Relaxed crystal structures

Cs3KAu4 (Im-3m), relaxed in r2SCAN+rVV10:
{"group": "Im-3m", "cell": {"a": 8.255}, "sites": [["K", "2a", 0, 0, 0], ["Cs", "6b", 0, 0.5, 0.5], ["Au", "8c", 0.25, 0.25, 0.25]]}
